Relaxed structures from a DFT study of an O vacancy near the interface of Hf0.5Zr0.5O2/SiO2 on Si(001)

They can include metastable forms and reference structures, such as a clean host or a free molecule. Learned potentials proposed many of the starting structures, and made any amorphous part.

A periodic cell (H8Hf34O259Si244Zr32), relaxed in HSE06:
577
Lattice="10.8885 10.8885 0 -10.8885 10.8885 0 1.0861 -0.355 38.0228" pbc="T T T"
O -2.568 8.093 0.21
O -8.019 13.614 0.159
O 2.863 13.609 0.167
O -2.507 19.062 0.228
Si -1.42 9.241 0.261
Si 4.052 14.72 0.296
Si -6.858 14.754 0.297
Si -1.347 20.197 0.291
Si 1.6 1.74 0.422
Si 2.005 7.046 0.371
Si -6.76 9.402 0.444
Si 4.114 9.379 0.425
Si 1.606 12.608 0.435
Si 2.052 17.936 0.387
Si -3.685 6.954 0.507
Si -3.614 17.908 0.505
Si -1.7 3.575 0.622
Si -3.374 12.709 0.582
Si 7.525 12.677 0.589
Si -1.689 14.473 0.639
Si 0.251 8.142 1.555
Si 2.841 10.932 1.63
Si -8.045 10.956 1.629
Si 0.288 19.033 1.564
Si 3.029 5.467 1.727
Si 5.663 8.203 1.742
Si -2.4 10.905 1.696
Si 8.517 10.917 1.739
Si -5.207 13.69 1.669
Si 5.689 13.656 1.673
Si 3.057 16.339 1.731
Si -2.569 5.379 1.815
Si -5.24 8.191 1.759
Si -2.547 16.295 1.815
Si 0.113 2.773 1.865
Si 0.118 13.65 1.871
Si -1.093 6.791 3.006
Si -9.33 9.539 3.013
Si 1.536 9.531 3.006
Si -3.838 9.575 3.048
Si -6.603 12.281 2.985
Si 4.284 12.258 2.988
Si -1.069 17.691 3.014
Si 1.57 4.165 3.08
Si -6.528 6.799 3.141
Si 4.361 6.81 3.12
Si 7.057 9.578 3.053
Si 1.58 15.045 3.079
Si -1.084 1.308 3.213
Si -3.953 4.102 3.171
Si -1.1 12.175 3.188
Si -3.948 15.016 3.161
Si -7.955 8.193 4.399
Si -2.471 8.169 4.376
Si 2.928 8.193 4.387
Si -5.244 10.922 4.384
Si 5.649 10.915 4.393
Si -7.948 13.635 4.387
Si -2.528 13.602 4.432
Si 2.945 13.624 4.386
Si -2.464 19.058 4.378
Si -2.526 2.713 4.454
Si -5.229 5.466 4.548
Si 0.223 5.492 4.452
Si -10.612 10.84 4.504
Si 0.263 10.836 4.498
Si -5.235 16.366 4.54
Si 0.236 16.378 4.452
Si -1.144 4.098 5.787
Si 4.265 4.089 5.807
Si -3.817 6.839 5.811
Si 1.583 6.849 5.785
Si -6.584 9.549 5.767
Si -1.141 9.499 5.802
Si 4.299 9.545 5.765
Si -9.267 12.265 5.796
Si -3.894 12.259 5.78
Si 1.615 12.26 5.79
Si 6.995 12.254 5.79
Si -1.143 14.98 5.774
Si 4.265 14.969 5.811
Si -3.818 17.73 5.808
Si 1.586 17.737 5.79
Si -1.136 20.392 5.803
Si 0.226 2.731 7.14
Si 2.922 5.476 7.142
Si -5.213 8.195 7.144
Si 5.674 8.195 7.143
Si -2.515 10.891 7.116
Si 8.377 10.889 7.122
Si -5.239 13.623 7.142
Si 0.224 13.618 7.135
Si 5.65 13.62 7.149
Si 2.924 16.362 7.144
Si -2.484 5.455 7.175
Si 0.22 8.162 7.17
Si -7.921 10.91 7.166
Si 2.963 10.908 7.163
Si -2.484 16.339 7.165
Si 0.22 19.05 7.171
Si -1.161 1.366 8.482
Si -3.878 4.086 8.505
Si 1.572 4.119 8.496
Si -6.581 6.814 8.496
Si -1.131 6.812 8.544
Si 4.306 6.814 8.495
Si -9.305 9.534 8.503
Si 1.583 9.533 8.504
Si -3.849 9.552 8.507
Si 7.038 9.551 8.507
Si -6.562 12.273 8.529
Si -1.162 12.253 8.478
Si 4.323 12.27 8.529
Si -3.878 14.975 8.5
Si 1.571 15.006 8.494
Si -1.134 17.698 8.54
Si 2.963 2.788 9.844
Si 0.178 10.872 9.833
Si 11.069 10.872 9.834
Si 2.962 13.676 9.843
Si 0.221 5.445 9.893
Si 5.658 5.449 9.865
Si -5.23 5.45 9.868
Si -7.925 8.184 9.863
Si -2.511 8.182 9.885
Si 2.963 8.184 9.864
Si 8.377 8.18 9.882
Si -5.184 10.917 9.875
Si 5.704 10.915 9.875
Si -2.53 13.599 9.858
Si 8.359 13.6 9.861
Si 0.219 16.333 9.89
Si 1.571 1.382 11.079
Si 1.569 12.272 11.078
Si -1.193 4.088 11.203
Si -3.891 6.82 11.225
Si 1.596 6.824 11.223
Si 6.996 6.82 11.223
Si -6.523 9.538 11.203
Si 4.365 9.537 11.203
Si -1.195 14.977 11.2
Si 1.595 17.713 11.222
Si 4.325 4.109 11.276
Si -1.172 9.543 11.27
Si 9.716 9.542 11.268
Si -3.852 12.252 11.292
Si 7.036 12.251 11.293
Si 4.325 14.998 11.276
Si 0.183 2.656 12.44
Si -7.913 10.976 12.408
Si 2.976 10.977 12.405
Si 0.181 13.546 12.438
Si -2.543 5.465 12.58
Si 2.974 5.52 12.613
Si -5.198 8.184 12.639
Si 0.229 8.176 12.583
Si 5.69 8.183 12.638
Si -2.544 16.356 12.577
Si 2.973 16.41 12.611
Si 0.228 19.065 12.582
Si -2.549 10.854 12.703
Si 8.34 10.852 12.702
Si -5.203 13.623 12.664
Si 5.685 13.623 12.664
Si 1.54 4.046 13.713
Si -9.213 9.607 13.749
Si 1.676 9.609 13.746
Si 1.538 14.936 13.711
Si -1.151 6.819 13.934
Si -6.602 12.206 13.933
Si -1.096 12.216 13.933
Si 4.285 12.208 13.931
Si 9.793 12.213 13.934
Si -1.153 17.71 13.932
Si -3.871 15.019 14.03
Si 7.019 15.015 14.033
Si -6.629 6.929 14.055
Si 4.26 6.927 14.056
Si -3.875 9.483 14.156
Si 7.012 9.482 14.154
Si 2.629 2.522 15.074
Si 0.05 5.181 15.07
Si 2.628 13.413 15.071
Si 0.05 16.073 15.068
Si 0.569 0.186 15.168
Si -2.158 2.968 15.197
Si -7.602 8.784 15.226
Si 3.287 8.784 15.221
Si -5.782 10.407 15.234
Si 5.106 10.408 15.232
Si 0.569 11.078 15.165
Si -2.159 13.863 15.191
Si -5.028 5.774 15.322
Si 5.859 5.773 15.326
Si -2.638 7.849 15.471
Si 8.248 7.85 15.472
O 1.569 1.398 15.602
O 1.57 12.288 15.602
O -1.043 4.085 15.67
O -1.042 14.977 15.668
O -3.818 6.77 15.772
O 7.069 6.77 15.774
H 0.834 5.805 16.157
H 0.834 16.697 16.155
O 3.05 3.324 16.421
O 3.048 14.221 16.415
O -2.719 13.103 16.524
O 8.179 13.089 16.532
O 0.33 10.258 16.566
H -5.501 10.835 16.634
H 5.387 10.835 16.632
O 0.331 21.148 16.573
O 5.129 5.41 16.736
O 2.507 8.668 16.691
O 5.127 16.302 16.731
O 2.507 19.559 16.697
O -1.967 8.105 16.957
O -1.971 18.998 16.957
Si 1.302 9.376 17.539
Si 1.3 20.265 17.547
O 6.476 14.447 17.907
O -4.407 14.457 17.929
Si 2.584 3.39 17.967
O -0.841 5.937 18.003
Si -3.023 13.627 18.023
Si 7.862 13.621 18.026
Si 2.587 14.286 17.963
O -0.847 16.827 17.998
O 1.068 4 18.087
Si 5.313 4.659 18.145
O 1.072 14.897 18.09
Si 5.316 15.545 18.135
Si -1.087 7.526 18.202
O 0.351 8.263 18.223
Si -1.093 18.415 18.203
O 0.346 19.151 18.226
O -1.667 3.502 18.504
O -1.659 14.388 18.5
O 3.824 4.213 18.639
O -8.24 12.803 18.593
O 2.657 12.808 18.584
O 3.828 15.107 18.635
Si -0.386 4.515 18.652
O -8.914 10.272 18.712
O 1.979 10.276 18.699
Si -0.385 15.409 18.651
O -3.415 12.413 18.986
O 7.46 12.421 19.005
O -4.949 5.577 19.313
O 5.92 5.585 19.327
Si 2.064 11.662 19.537
O -1.855 7.769 19.637
Si -8.831 11.659 19.55
O -1.868 18.652 19.637
O 0.548 1.254 19.923
O 0.559 12.153 19.913
O -4.233 10.107 19.989
O 6.634 10.113 20.011
O -0.171 4.752 20.227
O -0.176 15.651 20.226
Si -3.359 11.459 20.275
Si 7.512 11.464 20.293
O -1.769 11.155 20.472
O 9.103 11.156 20.483
Si -4.517 5.217 20.833
Si -4.526 16.113 20.844
O -7.966 11.506 20.898
O 2.932 11.497 20.882
Si -0.517 1.033 21.09
O -3.069 4.58 21.12
Si -0.505 11.928 21.081
O -3.077 15.471 21.12
Si -1.678 8.014 21.235
Si -1.693 18.901 21.235
Hf -4.887 8.824 21.315
Hf 5.986 8.826 21.339
O -4.531 6.693 21.522
O 6.348 6.697 21.539
O -5.613 15.079 21.495
O 5.279 15.072 21.471
O -0.506 8.97 21.612
O -0.514 19.852 21.601
O 3.255 5.785 21.74
O -3.818 12.125 21.663
O 7.058 12.125 21.684
O 3.257 16.669 21.698
Zr -1.167 4.486 21.844
Zr -1.173 15.38 21.842
O -0.864 2.424 21.92
O -6.734 8.259 21.924
O -0.862 13.316 21.911
O 4.143 8.261 21.957
O -3.026 8.592 22.038
O 7.854 8.595 22.048
O -1.554 6.613 22.095
O -1.568 17.503 22.101
O 2.848 3.178 22.228
O 1.553 7.711 22.216
O 2.849 14.057 22.194
Si 3.885 15.276 22.228
O 1.562 18.605 22.17
Si 3.89 4.393 22.264
Si 3.018 7.21 22.444
O 0.145 11.191 22.371
O 11.012 11.178 22.383
Si 3.024 18.096 22.401
O -5.454 10.278 22.604
O 5.424 10.274 22.635
Hf -7.759 11.956 22.815
Hf 3.126 11.956 22.794
Zr 0.692 20.125 23.147
O 0.389 4.811 23.193
Zr 0.689 9.254 23.165
O 0.386 15.692 23.186
O -8.306 9.985 23.303
O 2.583 9.997 23.319
Zr -3.304 6.655 23.358
Zr -3.31 17.552 23.378
Hf -4.31 11.772 23.556
Hf 6.574 11.763 23.581
O -5.999 12.848 23.597
O 4.87 12.825 23.612
O 1.574 1.842 23.763
O 1.584 12.734 23.762
O 3.838 4.614 23.92
O -4.42 5.035 23.861
O 3.837 15.501 23.883
O -4.43 15.937 23.893
Hf -0.465 1.562 23.986
O -2.036 4.898 23.976
Hf -0.46 12.467 23.975
O -2.487 12.895 24.036
O 8.401 12.89 24.046
O -2.043 15.782 23.975
O 3.338 7.226 24.115
O -5.009 7.629 24.088
O 5.871 7.632 24.118
Zr -6.444 9.215 24.144
O 3.345 18.105 24.07
Hf 1.835 3.847 24.23
Zr 4.432 9.223 24.187
Hf 1.842 14.738 24.222
O 0.574 7.856 24.729
O 0.574 18.723 24.693
Zr -0.47 6.049 24.783
O -2.173 7.469 24.829
O -0.271 10.662 24.785
O 10.611 10.653 24.805
Zr -0.475 16.922 24.795
O -4.657 10.19 24.928
O -2.18 18.34 24.856
O 6.229 10.179 24.959
Hf 5.035 16.828 25.022
Hf 5.032 5.95 25.065
O -7.185 11.248 25.086
O 3.702 11.226 25.141
Zr -3.389 14.529 25.078
Zr 7.503 14.527 25.077
O 0.098 3.079 25.313
O 0.101 13.977 25.305
O 1.372 5.499 25.51
O 1.383 16.383 25.492
O -4.322 12.6 25.565
O 6.56 12.6 25.57
Zr -6.359 13.116 25.76
Zr 4.526 13.101 25.772
O 2.69 3.023 25.954
O -7.192 8.791 26.041
O 2.697 13.918 25.95
O -5.315 14.932 25.998
O 5.58 14.931 25.967
Hf 2.155 18.219 26.036
Hf 2.136 7.336 26.083
O 3.687 8.786 26.098
O -4.193 6.288 26.37
O 6.68 6.296 26.412
O 3.766 16.942 26.549
O 3.742 6.052 26.592
O 8.615 9.745 26.607
O -2.274 9.771 26.578
O -1.122 6.013 26.658
O -1.096 16.901 26.674
Hf -2.603 7.602 26.833
Hf 10.521 10.45 26.849
Hf -0.367 10.469 26.832
Zr 6.818 10.625 26.836
Zr -4.063 10.673 26.797
O 1.448 0.787 26.925
Hf 8.303 7.575 26.875
O 1.253 9.138 26.946
Zr -7.868 10.49 26.928
O 1.446 11.686 26.912
O 1.256 20.018 26.901
O -2.917 3.763 26.984
Zr 3.005 10.488 26.982
O -2.921 14.66 26.976
O -0.974 12.378 27.115
O 9.924 12.362 27.14
Hf 0.911 2.724 27.211
Hf 0.911 13.625 27.219
O -6.2 11.805 27.381
O 4.695 11.798 27.409
O -4.386 8.841 27.607
O 6.514 8.818 27.684
Zr -4.409 4.947 27.942
Zr -4.403 15.831 27.979
O 1.885 6.895 28.128
O -0.948 7.927 28.107
O 1.917 17.777 28.064
O -0.922 18.805 28.135
O 7.263 12.032 28.234
O -3.646 12.054 28.245
O -0.513 3.927 28.265
O -0.519 14.831 28.27
O 2.226 3.771 28.399
O 2.217 14.683 28.39
Hf -2.035 13.421 28.455
Hf 8.856 13.407 28.469
O -5.999 14.573 28.543
O 4.893 14.573 28.484
Zr 3.343 5.485 28.575
O -2.891 6.191 28.604
Zr 3.353 16.372 28.55
O -2.856 17.059 28.618
Hf -0.964 5.867 28.81
O -5.695 6.434 28.9
O -8.049 9.661 28.863
O -0.3 10.348 28.917
Hf -0.912 16.772 28.857
O 5.177 6.421 28.951
O 2.736 9.74 28.974
O 10.621 10.313 28.953
Zr 0.872 19.399 29.016
Zr 0.785 8.527 29.056
Zr 5.58 12.787 29.244
Zr -5.316 12.771 29.291
O 0.891 1.851 29.433
Hf -5.156 8.385 29.435
O 0.889 12.776 29.405
Hf 5.752 8.348 29.527
O 7.253 14.318 29.491
O -3.605 14.379 29.488
O -5.531 10.504 29.719
O 5.394 10.497 29.729
O -7.199 12.385 29.961
O 3.709 12.424 29.956
O 0.136 6.925 30.198
O 0.313 17.825 30.166
Hf 2.32 2.947 30.269
O -1.643 12.793 30.337
Hf 2.32 13.871 30.281
O 9.243 12.753 30.354
O 2.936 15.975 30.444
O 2.831 5.106 30.465
O 7.338 8.139 30.513
O -3.557 8.281 30.45
Hf -7.371 10.345 30.577
Hf 3.597 10.409 30.596
Zr -0.058 11.407 30.637
Zr 10.869 11.359 30.663
O -1.447 4.636 30.787
O -1.323 15.615 30.84
O 1.133 20.293 30.909
O -6.482 8.505 30.968
O 4.381 8.54 31.027
O 0.803 9.362 30.97
O 5.8 13.384 31.326
O -5.104 13.479 31.334
Zr 7.857 14.029 31.501
Zr -2.997 14.2 31.492
O 1.955 0.877 31.714
O 0.933 3.662 31.677
O 1.886 11.82 31.663
O 1.056 14.625 31.728
Si -0.44 4.46 32.008
Si -3.231 8.447 32.017
O -1.446 18.878 32.036
Si 7.862 8.177 32.058
Si -0.286 15.461 32.061
O 3.42 3.426 32.162
O -3.802 4.881 32.203
Hf 0.181 7.868 32.201
O 3.476 14.251 32.17
O -3.756 15.86 32.218
Hf 0.477 18.819 32.218
O 2.284 7.166 32.314
O -1.788 7.858 32.277
O 9.828 10.902 32.322
O -1.065 11.001 32.344
O 2.506 18.111 32.347
Zr 2.274 5.147 32.49
O -3.479 9.975 32.457
O 7.472 9.682 32.584
O 7.724 12.411 32.645
Si 4.797 13.463 32.604
Si -6.111 13.574 32.614
Zr 2.563 16.088 32.559
O 0.204 5.769 32.697
O 3.058 9.889 32.736
O -3.109 12.639 32.693
O 0.405 16.766 32.705
O -4.411 7.585 32.829
O -7.62 9.872 32.798
O 4.209 11.98 32.942
Hf -6.722 7.986 33.033
Si 8.367 10.979 33.022
Si -2.52 11.18 33.014
Si 2.663 11.421 33.049
O -6.635 12.086 33.016
O 4.747 16.82 33.015
O -1.193 3.528 33.137
Si 6.858 6.323 33.072
O 5.264 6.669 33.114
Hf 3.842 8.034 33.081
Si -8.113 11.391 33.093
Si -4.507 5.917 33.179
O -1.073 14.562 33.194
O 5.433 14.146 33.939
O -5.526 14.317 33.935
O 0.263 8.668 34.013
O 0.46 19.679 34.018
O 1.941 0.797 34.412
O 2.558 5.295 34.425
O 1.885 11.701 34.395
O 2.495 16.145 34.517
O -3.739 5.851 34.612
O -2.635 11.052 34.64
O -3.408 16.931 34.551
O 8.287 10.921 34.66
Si -0.936 3.414 34.801
Si -0.845 14.393 34.844
O 3.578 18.523 34.903
O 3.25 7.747 34.95
O 0.607 2.899 35.136
O 0.658 13.798 35.203
O -1.303 4.887 35.337
O -1.676 7.451 35.341
O 8.777 13.365 35.338
O -2.075 13.496 35.348
O 3.464 2.595 35.44
Si -0.167 8.087 35.444
O 3.502 13.392 35.434
O -1.085 15.869 35.437
O -1.424 18.453 35.38
Si 1.953 1.975 35.533
Si 2.403 6.485 35.521
Si 5.126 13.64 35.474
Si -5.799 13.774 35.456
Si 2.582 17.392 35.54
Si 0.052 19.139 35.473
Si -2.436 6.043 35.57
Si -3.071 12.241 35.641
O 6.206 12.411 35.611
O -4.678 12.577 35.583
Si 1.965 12.841 35.554
Si -2.196 17.056 35.596
Si 7.819 12.092 35.66
O 0.85 6.872 35.773
O 1.121 18 35.864
O -0.06 9.164 36.684
O 5.466 14.647 36.711
O -5.478 14.752 36.724
O 0.055 20.198 36.736
O 1.864 1.297 37.001
O 2.842 5.922 36.979
O 1.886 12.134 37.008
O 2.984 16.789 36.995
O -3.024 5.971 37.08
O -2.74 11.769 37.14
O -2.898 16.958 37.055
H 5.832 9.601 37.233
O 8.166 11.672 37.169
H -0.146 3.649 37.31
H -5.022 9.619 37.259
H -0.118 14.53 37.331
O -6.76 7.92 37.996
O 4.122 7.884 37.98
